Relaxed crystal structures

Pd6HgTe2 (I4mm), relaxed in r2SCAN:
{"group": "I4mm", "cell": {"a": 4.096, "c": 20.418}, "sites": [["Pd", "2a", 0, 0, 0], ["Pd", "2a", 0, 0, 0.3019], ["Pd", "4b", 0, 0.5, 0.0964], ["Pd", "4b", 0, 0.5, 0.4032], ["Hg", "2a", 0, 0, 0.4991], ["Te", "2a", 0, 0, 0.1752], ["Te", "2a", 0, 0, 0.8163]]}

Mg2PdHg (Fm-3m), relaxed in r2SCAN:
{"group": "Fm-3m", "cell": {"a": 6.572}, "sites": [["Pd", "4a", 0, 0, 0], ["Hg", "4b", 0.5, 0.5, 0.5], ["Mg", "8c", 0.25, 0.25, 0.25]]}

Mg3Pd2Hg (P4/mmm), relaxed in r2SCAN:
{"group": "P4/mmm", "cell": {"a": 3.179, "c": 10.242}, "sites": [["Hg", "1a", 0, 0, 0], ["Mg", "2h", 0.5, 0.5, 0.1944], ["Pd", "2g", 0, 0, 0.345], ["Mg", "1d", 0.5, 0.5, 0.5]]}

Pd3HgCd2 (P4/mmm), relaxed in PBEsol:
{"group": "P4/mmm", "cell": {"a": 3.005, "c": 11.055}, "sites": [["Hg", "1a", 0, 0, 0], ["Pd", "2h", 0.5, 0.5, 0.1699], ["Cd", "2g", 0, 0, 0.3349], ["Pd", "1d", 0.5, 0.5, 0.5]]}

Mg8PdHg (P4/mmm), relaxed in r2SCAN:
{"group": "P4/mmm", "cell": {"a": 3.344, "c": 18.442}, "sites": [["Pd", "1a", 0, 0, 0], ["Mg", "2h", 0.5, 0.5, 0.0773], ["Mg", "2g", 0, 0, 0.1834], ["Mg", "2h", 0.5, 0.5, 0.2921], ["Mg", "2g", 0, 0, 0.4046], ["Hg", "1d", 0.5, 0.5, 0.5]]}

Pd4HgIn3 (P4/mmm), relaxed in PBEsol:
{"group": "P4/mmm", "cell": {"a": 3.265, "c": 12.826}, "sites": [["Hg", "1a", 0, 0, 0], ["Pd", "2h", 0.5, 0.5, 0.1306], ["In", "2g", 0, 0, 0.2494], ["Pd", "2h", 0.5, 0.5, 0.3753], ["In", "1b", 0, 0, 0.5]]}

Pd5HgIn4 (P4/mmm), relaxed in r2SCAN:
{"group": "P4/mmm", "cell": {"a": 3.258, "c": 16.448}, "sites": [["Hg", "1a", 0, 0, 0], ["Pd", "2h", 0.5, 0.5, 0.1062], ["In", "2g", 0, 0, 0.2007], ["Pd", "2h", 0.5, 0.5, 0.3007], ["In", "2g", 0, 0, 0.4004], ["Pd", "1d", 0.5, 0.5, 0.5]]}

Pd5HgIn4 (R-3m), relaxed in PBEsol:
{"group": "R-3m", "cell": {"a": 4.591, "c": 28.079}, "sites": [["Hg", "3a", 0, 0, 0], ["Pd", "6c", 0, 0, 0.1013], ["In", "6c", 0, 0, 0.1998], ["Pd", "6c", 0, 0, 0.2977], ["In", "6c", 0, 0, 0.3985], ["Pd", "3b", 0, 0, 0.5]]}

Pd5HgIn4 (R-3m), relaxed in r2SCAN:
{"group": "R-3m", "cell": {"a": 4.623, "c": 28.279}, "sites": [["Hg", "3a", 0, 0, 0], ["Pd", "6c", 0, 0, 0.1016], ["In", "6c", 0, 0, 0.1998], ["Pd", "6c", 0, 0, 0.2975], ["In", "6c", 0, 0, 0.3987], ["Pd", "3b", 0, 0, 0.5]]}

Pd4HgIn3 (Im-3m), relaxed in PBEsol:
{"group": "Im-3m", "cell": {"a": 6.488}, "sites": [["Hg", "2a", 0, 0, 0], ["In", "6b", 0, 0.5, 0.5], ["Pd", "8c", 0.25, 0.25, 0.25]]}

Pd4HgIn3 (Im-3m), relaxed in r2SCAN:
{"group": "Im-3m", "cell": {"a": 6.535}, "sites": [["Hg", "2a", 0, 0, 0], ["In", "6b", 0, 0.5, 0.5], ["Pd", "8c", 0.25, 0.25, 0.25]]}
